Relaxed structures: F-43m GaP(111)A on Fm-3m CaF2(111)

4 cells of GaP(111)A on 4 of CaF2(111), with [10-1] along [10-1]; the film is strained by −0.1% and −0.1% in the plane and +0.2% along its normal. The learned potential PET-MAD placed the film on the substrate, for up to three pairs of terminations. DFT then relaxed up to 6 Å on each side of the interface, with the rest of the substrate held and the rest of the film rigid, and the same atoms of each slab alone.

The interface (24 Ca, 48 F, 32 Ga and 32 P atoms), relaxed in r2SCAN+rVV10:
136
Lattice="7.6747 0 0 -3.8374 6.6465 0 0 0 56" pbc="T T F"
F 0.004 0.002 6.553
F 3.842 0.002 6.553
F -1.914 3.325 6.553
F 1.923 3.325 6.553
Ca 1.921 1.106 7.362
Ca 5.758 1.106 7.362
Ca 0.002 4.429 7.362
Ca 3.839 4.429 7.362
F 0.004 2.216 8.153
F 3.842 2.216 8.153
F -1.914 5.539 8.153
F 1.923 5.539 8.153
F 1.919 1.107 9.695
F 5.756 1.107 9.695
F 0 4.431 9.695
F 3.838 4.431 9.695
Ca -0.004 2.215 10.479
Ca 3.834 2.215 10.479
Ca -1.922 5.538 10.479
Ca 1.915 5.538 10.479
F 1.919 3.322 11.267
F 5.756 3.322 11.267
F 0 6.645 11.267
F 3.838 6.645 11.267
F 0 2.216 12.839
F 3.837 2.216 12.839
F -1.919 5.539 12.839
F 1.919 5.539 12.839
Ca 0 0 13.622
Ca 3.837 0 13.622
Ca -1.919 3.323 13.622
Ca 1.919 3.323 13.622
F 1.919 1.108 14.405
F 5.756 1.108 14.405
F 0 4.431 14.405
F 3.837 4.431 14.405
F 0 0 15.972
F 3.837 0 15.972
F -1.919 3.323 15.972
F 1.919 3.323 15.972
Ca 1.919 1.108 16.755
Ca 5.756 1.108 16.755
Ca 0 4.431 16.755
Ca 3.837 4.431 16.755
F 0 2.216 17.538
F 3.837 2.216 17.538
F -1.919 5.539 17.538
F 1.919 5.539 17.538
F 1.919 1.094 19.105
F 5.756 1.108 19.1
F -0.012 4.438 19.105
F 3.849 4.438 19.105
Ca 0.002 2.217 19.881
Ca 3.835 2.217 19.881
Ca -1.919 5.539 19.9
Ca 1.919 5.536 19.881
F 1.919 3.324 20.627
F 3.847 0.006 20.687
F 7.665 0.006 20.686
F 5.756 3.313 20.687
F 0.072 2.258 22.218
F 3.765 2.258 22.218
F -1.919 5.54 22.249
F 1.919 5.456 22.217
Ca 3.871 0.02 23.013
Ca 7.641 0.02 23.013
Ca 1.919 3.324 23.003
Ca 5.756 3.285 23.014
F 5.756 1.109 23.442
F 1.919 1.097 23.83
F -0.01 4.438 23.831
F 3.847 4.438 23.831
Ga 1.918 0.961 25.972
Ga -0.128 4.506 25.972
Ga 3.966 4.507 25.972
P 4.046 0.122 26.209
P 7.465 0.123 26.208
P 5.756 3.084 26.208
P 1.919 3.325 26.293
Ga 3.848 0.008 28.577
Ga 7.664 0.008 28.577
Ga 5.756 3.313 28.577
Ga 1.919 3.325 28.682
P -0.01 2.212 29.409
P 3.847 2.212 29.409
P -1.919 5.541 29.383
P 1.919 5.552 29.408
Ga 0 2.218 31.755
Ga 3.838 2.218 31.755
Ga -1.918 5.541 31.755
Ga 1.919 5.541 31.755
P 1.919 1.11 32.544
P 5.756 1.11 32.544
P 0 4.433 32.544
P 3.838 4.433 32.544
Ga 1.919 1.11 34.898
Ga 5.756 1.11 34.898
Ga 0 4.433 34.898
Ga 3.838 4.433 34.898
P 0 0.002 35.687
P 3.838 0.002 35.687
P -1.918 3.325 35.687
P 1.919 3.325 35.687
Ga 0 0.002 38.041
Ga 3.838 0.002 38.041
Ga -1.918 3.325 38.041
Ga 1.919 3.325 38.041
P 0 2.217 38.831
P 3.838 2.217 38.831
P -1.918 5.541 38.831
P 1.919 5.541 38.831
Ga 0 2.218 41.185
Ga 3.838 2.218 41.185
Ga -1.918 5.541 41.185
Ga 1.919 5.541 41.185
P 1.919 1.11 41.974
P 5.756 1.11 41.974
P 0 4.433 41.974
P 3.838 4.433 41.974
Ga 1.912 1.112 44.325
Ga 5.751 1.15 44.34
Ga -0.036 4.418 44.341
Ga 3.865 4.416 44.34
P 3.841 0.001 45.039
P 1.915 3.335 45.039
P 3.824 6.645 45.04
P 5.751 3.327 45.328
Ga 1.91 3.48 47.362
Ga 0.124 6.573 47.364
Ga 3.689 6.573 47.364
Ga 5.74 3.326 47.893
P 3.712 2.149 48.235
P 0.103 2.156 48.228
P -1.93 5.674 48.229
P 1.907 5.54 48.422
Ga 1.903 1.109 49.393

The strained slab of F-43m GaP(111)A alone (32 Ga and 32 P atoms), relaxed in r2SCAN+rVV10:
64
Lattice="7.6747 0 0 -3.8374 6.6465 0 0 0 38.4" pbc="T T F"
P 4.051 0.127 7.637
P 7.457 0.128 7.636
Ga 1.917 0.946 7.567
P 5.755 3.078 7.636
Ga -0.144 4.516 7.567
Ga 3.978 4.517 7.567
P 1.918 3.326 7.721
Ga 3.846 0.01 10.027
Ga 7.666 0.01 10.026
Ga 5.756 3.318 10.026
Ga 1.919 3.328 10.126
P -0.009 2.215 10.865
P 3.848 2.215 10.865
P -1.918 5.544 10.853
P 1.919 5.555 10.865
Ga 0.001 2.221 13.214
Ga 3.839 2.221 13.214
Ga -1.917 5.544 13.214
Ga 1.92 5.544 13.214
P 1.92 1.113 14.003
P 5.758 1.113 14.003
P 0.002 4.436 14.003
P 3.839 4.436 14.003
Ga 1.92 1.113 16.357
Ga 5.758 1.113 16.357
Ga 0.002 4.436 16.357
Ga 3.839 4.436 16.357
P 0.002 0.005 17.146
P 3.839 0.005 17.146
P -1.917 3.328 17.146
P 1.92 3.328 17.146
Ga 0.002 0.005 19.501
Ga 3.839 0.005 19.501
Ga -1.917 3.328 19.501
Ga 1.92 3.328 19.501
P 0.002 2.22 20.29
P 3.839 2.22 20.29
P -1.917 5.544 20.29
P 1.92 5.544 20.29
Ga 0.001 2.221 22.644
Ga 3.839 2.221 22.644
Ga -1.917 5.544 22.644
Ga 1.92 5.544 22.644
P 1.92 1.113 23.433
P 5.758 1.113 23.433
P 0.002 4.436 23.433
P 3.839 4.436 23.433
Ga 1.913 1.115 25.785
Ga 5.753 1.153 25.799
Ga -0.035 4.421 25.801
Ga 3.866 4.42 25.799
P 3.842 0.004 26.498
P 7.663 0.002 26.499
P 1.916 3.338 26.499
P -1.922 3.33 26.787
Ga 1.911 3.483 28.822
Ga 0.125 6.576 28.824
Ga 3.69 6.576 28.823
Ga 5.741 3.329 29.352
P 0.104 2.159 29.687
P 3.713 2.152 29.694
P -1.929 5.678 29.688
P 1.908 5.543 29.881
Ga 1.904 1.112 30.852

The interface (24 Ca, 48 F, 32 Ga and 32 P atoms), relaxed in r2SCAN+rVV10:
136
Lattice="7.6747 0 0 -3.8374 6.6465 0 0 0 57.6" pbc="T T F"
F 0.004 0.002 6.773
F 3.842 0.002 6.773
F -1.914 3.325 6.773
F 1.923 3.325 6.773
Ca 1.921 1.106 7.582
Ca 5.758 1.106 7.582
Ca 0.002 4.429 7.582
Ca 3.839 4.429 7.582
F 0.004 2.216 8.373
F 3.842 2.216 8.373
F -1.914 5.539 8.373
F 1.923 5.539 8.373
F 1.919 1.107 9.915
F 5.756 1.107 9.915
F 0 4.431 9.915
F 3.838 4.431 9.915
Ca -0.004 2.215 10.699
Ca 3.834 2.215 10.699
Ca -1.922 5.538 10.699
Ca 1.915 5.538 10.699
F 1.919 3.322 11.487
F 5.756 3.322 11.487
F 0 6.645 11.487
F 3.838 6.645 11.487
F 0 2.216 13.059
F 3.837 2.216 13.059
F -1.919 5.539 13.059
F 1.919 5.539 13.059
Ca 0 0 13.842
Ca 3.837 0 13.842
Ca -1.919 3.323 13.842
Ca 1.919 3.323 13.842
F 1.919 1.108 14.625
F 5.756 1.108 14.625
F 0 4.431 14.625
F 3.837 4.431 14.625
F 0 0 16.192
F 3.837 0 16.192
F -1.919 3.323 16.192
F 1.919 3.323 16.192
Ca 1.919 1.108 16.975
Ca 5.756 1.108 16.975
Ca 0 4.431 16.975
Ca 3.837 4.431 16.975
F 0 2.216 17.758
F 3.837 2.216 17.758
F -1.919 5.539 17.758
F 1.919 5.539 17.758
F 1.92 1.106 19.319
F 5.755 1.106 19.319
F 0 4.428 19.314
F 3.838 4.427 19.319
Ca 0 2.21 20.101
Ca 3.838 2.212 20.091
Ca -1.92 5.537 20.102
Ca 1.921 5.537 20.102
F -1.907 3.327 20.879
F 1.908 3.326 20.879
F 0 6.628 20.877
F 3.838 6.643 20.88
F 0.001 2.199 22.442
F 3.839 2.202 22.377
F -1.924 5.541 22.444
F 1.925 5.541 22.444
Ca 3.838 0.002 23.205
Ca 1.924 3.313 23.2
Ca 5.753 3.313 23.2
Ca 3.838 6.64 23.239
F 1.991 1.147 24.02
F 5.687 1.146 24.021
F 3.838 4.33 23.991
F 0.001 4.426 24.053
P 3.848 6.534 26.186
Ga 0.011 1.736 27.81
Ga -2.22 5.594 27.805
Ga 2.241 5.594 27.805
Ga 3.848 2.087 28.247
P 0.011 6.445 28.45
P -1.847 3.235 28.453
P 1.868 3.236 28.453
P 3.848 6.522 29.234
Ga 1.91 3.207 30.915
Ga 5.788 3.207 30.915
Ga 0.011 6.494 30.913
Ga 3.849 6.518 31.442
P 1.993 1.015 31.845
P 5.704 1.015 31.845
P 3.849 4.231 31.845
P 0.012 4.303 31.77
Ga 1.93 0.98 34.186
Ga 5.767 0.98 34.186
Ga 0.011 4.304 34.186
Ga 3.849 4.304 34.186
P 0.011 2.088 34.975
P 3.848 2.088 34.975
P -1.908 5.411 34.975
P 1.93 5.411 34.975
Ga 0.011 2.088 37.329
Ga 3.849 2.088 37.329
Ga -1.907 5.412 37.329
Ga 1.93 5.412 37.329
P 1.93 3.196 38.118
P 5.767 3.196 38.118
P 0.011 6.519 38.118
P 3.848 6.519 38.118
Ga 1.93 3.196 40.472
Ga 5.767 3.196 40.472
Ga 0.011 6.519 40.472
Ga 3.849 6.519 40.472
P 1.93 0.98 41.262
P 5.767 0.98 41.262
P 0.011 4.304 41.262
P 3.848 4.304 41.262
Ga 1.93 0.98 43.616
Ga 5.767 0.98 43.616
Ga 0.011 4.304 43.616
Ga 3.849 4.304 43.616
P 0.011 2.088 44.405
P 3.848 2.088 44.405
P -1.908 5.411 44.405
P 1.93 5.411 44.405
Ga 0.01 2.094 46.761
Ga 3.847 2.076 46.764
Ga -1.894 5.426 46.764
Ga 1.913 5.427 46.764
P 0.008 6.524 47.531
P 1.947 3.213 47.554
P 5.745 3.213 47.556
P 3.846 6.501 47.556
Ga 0.007 0.301 49.877
Ga -1.536 2.986 49.877
Ga 1.558 2.99 49.876
Ga 0.008 6.528 49.891
P 1.971 0.961 50.891
P 5.719 0.96 50.894
P 0.009 4.363 50.89

The strained slab of F-43m GaP(111)A alone (32 Ga and 32 P atoms), relaxed in r2SCAN+rVV10:
64
Lattice="7.6747 0 0 -3.8374 6.6465 0 0 0 38.4" pbc="T T F"
P 0.014 4.291 6.832
Ga 0.013 2.329 8.35
Ga -1.686 5.273 8.35
Ga 1.713 5.274 8.35
P 3.851 6.507 8.815
Ga 3.85 2.077 9.206
P 1.913 3.195 9.461
P 5.787 3.195 9.461
P 0.013 6.488 9.461
Ga 3.85 6.507 11.38
Ga 1.95 3.173 11.795
Ga 5.751 3.173 11.795
Ga 0.013 6.528 11.794
P 1.876 0.936 12.468
P 5.825 0.936 12.467
P 0.014 4.291 12.511
P 3.851 4.356 12.468
Ga 1.932 0.967 14.833
Ga 5.769 0.967 14.833
Ga 0.013 4.29 14.833
Ga 3.85 4.29 14.833
P 0.013 2.075 15.623
P 3.85 2.075 15.623
P -1.906 5.398 15.623
P 1.931 5.398 15.623
Ga 0.013 2.075 17.977
Ga 3.85 2.075 17.977
Ga -1.906 5.398 17.977
Ga 1.932 5.398 17.977
P 1.931 3.182 18.766
P 5.769 3.182 18.766
P 0.013 6.506 18.766
P 3.85 6.506 18.766
Ga 1.932 3.183 21.12
Ga 5.769 3.183 21.12
Ga 0.013 6.506 21.12
Ga 3.85 6.506 21.12
P 1.931 0.967 21.909
P 5.769 0.967 21.909
P 0.013 4.29 21.909
P 3.85 4.29 21.909
Ga 1.932 0.967 24.264
Ga 5.769 0.967 24.264
Ga 0.013 4.29 24.264
Ga 3.85 4.29 24.264
P 0.013 2.075 25.053
P 3.85 2.075 25.053
P -1.906 5.398 25.053
P 1.931 5.398 25.053
Ga 0.011 2.08 27.409
Ga 3.849 2.063 27.412
Ga -1.893 5.413 27.412
Ga 1.915 5.414 27.412
P 1.949 3.2 28.202
P 5.747 3.199 28.204
P 0.01 6.511 28.179
P 3.848 6.488 28.204
Ga 0.009 0.287 30.525
Ga -1.535 2.972 30.525
Ga 1.56 2.976 30.524
Ga 0.009 6.515 30.538
P 1.973 0.947 31.539
P 5.721 0.946 31.542
P 0.011 4.35 31.538
